Relaxed crystal structures

Mg2Al4C4H (P3m1), no spin, relaxed in r2SCAN:
{"group": "P3m1", "cell": {"a": 6.815, "c": 5.967}, "sites": [["Mg", "1a", 0, 0, 0], ["Mg", "3d", 0.4827, 0.5173, -0.0155], ["Al", "1c", "2/3", "1/3", 0.6637], ["Al", "3d", 0.1663, 0.8337, 0.6339], ["C", "1c", "2/3", "1/3", 0.2796], ["C", "3d", 0.1615, 0.8385, 0.2778], ["Al", "1b", "1/3", "2/3", 0.3345], ["Al", "3d", 0.8361, 0.1639, 0.3507], ["C", "1b", "1/3", "2/3", 0.6898], ["C", "3d", 0.8323, 0.1677, 0.7242], ["H", "1c", "2/3", "1/3", 0.093], ["H", "1b", "1/3", "2/3", 0.0606]]}

TiBe2C2 (P-3m1), relaxed in r2SCAN:
{"group": "P-3m1", "cell": {"a": 3.052, "c": 5.041}, "sites": [["Ti", "1a", 0, 0, 0], ["Be", "2d", "1/3", "2/3", 0.6307], ["C", "2d", "1/3", "2/3", 0.258]]}

Be2SiC2 (P-4m2), relaxed in r2SCAN:
{"group": "P-4m2", "cell": {"a": 3.058, "c": 21.827}, "sites": [["Si", "1a", 0, 0, 0], ["Si", "2f", 0.5, 0.5, 0.1003], ["Si", "2e", 0, 0, 0.2002], ["C", "2g", 0, 0.5, 0.0501], ["C", "2g", 0, 0.5, 0.8496], ["C", "2g", 0, 0.5, 0.2532], ["C", "2g", 0, 0.5, 0.6485], ["C", "2g", 0, 0.5, 0.4505], ["Be", "2e", 0, 0, 0.3056], ["Be", "2f", 0.5, 0.5, 0.2974], ["Be", "2e", 0, 0, 0.402], ["Be", "2f", 0.5, 0.5, 0.3999], ["Be", "1c", 0.5, 0.5, 0.5], ["Be", "1d", 0, 0, 0.5]]}

VBe2C2 (P-3m1), relaxed in r2SCAN:
{"group": "P-3m1", "cell": {"a": 2.981, "c": 4.972}, "sites": [["V", "1a", 0, 0, 0], ["Be", "2d", "1/3", "2/3", 0.6346], ["C", "2d", "1/3", "2/3", 0.2566]]}

Be2SiC2 (P-4m2), relaxed in r2SCAN:
{"group": "P-4m2", "cell": {"a": 3.061, "c": 30.518}, "sites": [["Si", "1a", 0, 0, 0], ["Si", "2f", 0.5, 0.5, 0.0717], ["Si", "2e", 0, 0, 0.1433], ["Si", "2f", 0.5, 0.5, 0.2148], ["C", "2g", 0, 0.5, 0.0358], ["C", "2g", 0, 0.5, 0.8925], ["C", "2g", 0, 0.5, 0.1792], ["C", "2g", 0, 0.5, 0.7473], ["C", "2g", 0, 0.5, 0.323], ["C", "2g", 0, 0.5, 0.6062], ["C", "2g", 0, 0.5, 0.4646], ["Be", "2f", 0.5, 0.5, 0.2902], ["Be", "2e", 0, 0, 0.2843], ["Be", "2f", 0.5, 0.5, 0.3592], ["Be", "2e", 0, 0, 0.3576], ["Be", "2f", 0.5, 0.5, 0.4294], ["Be", "2e", 0, 0, 0.429], ["Be", "1c", 0.5, 0.5, 0.5], ["Be", "1d", 0, 0, 0.5]]}

Be2SiC2 (Pmm2), relaxed in r2SCAN:
{"group": "Pmm2", "cell": {"a": 21.526, "b": 3.072, "c": 4.345}, "sites": [["C", "1a", 0, 0, 0], ["Si", "1b", 0, 0.5, 0.2503], ["C", "2f", 0.0719, 0.5, 0.4996], ["Si", "2e", 0.0713, 0, 0.7502], ["C", "2e", 0.1426, 0, 0.0013], ["Si", "2f", 0.1441, 0.5, 0.2504], ["C", "2f", 0.2155, 0.5, 0.4955], ["Si", "2e", 0.2113, 0, 0.742], ["C", "2e", 0.2888, 0, -0.0583], ["Be", "2f", 0.2816, 0.5, 0.2079], ["Be", "2f", 0.2923, 0.5, 0.7016], ["C", "2f", 0.3583, 0.5, 0.4428], ["Be", "2e", 0.3566, 0, 0.194], ["Be", "2e", 0.3597, 0, 0.6904], ["C", "2e", 0.4291, 0, -0.0568], ["Be", "2f", 0.4286, 0.5, 0.194], ["Be", "2f", 0.4296, 0.5, 0.6944], ["C", "1d", 0.5, 0.5, 0.4433], ["Be", "1c", 0.5, 0, 0.1924], ["Be", "1c", 0.5, 0, 0.6928]]}
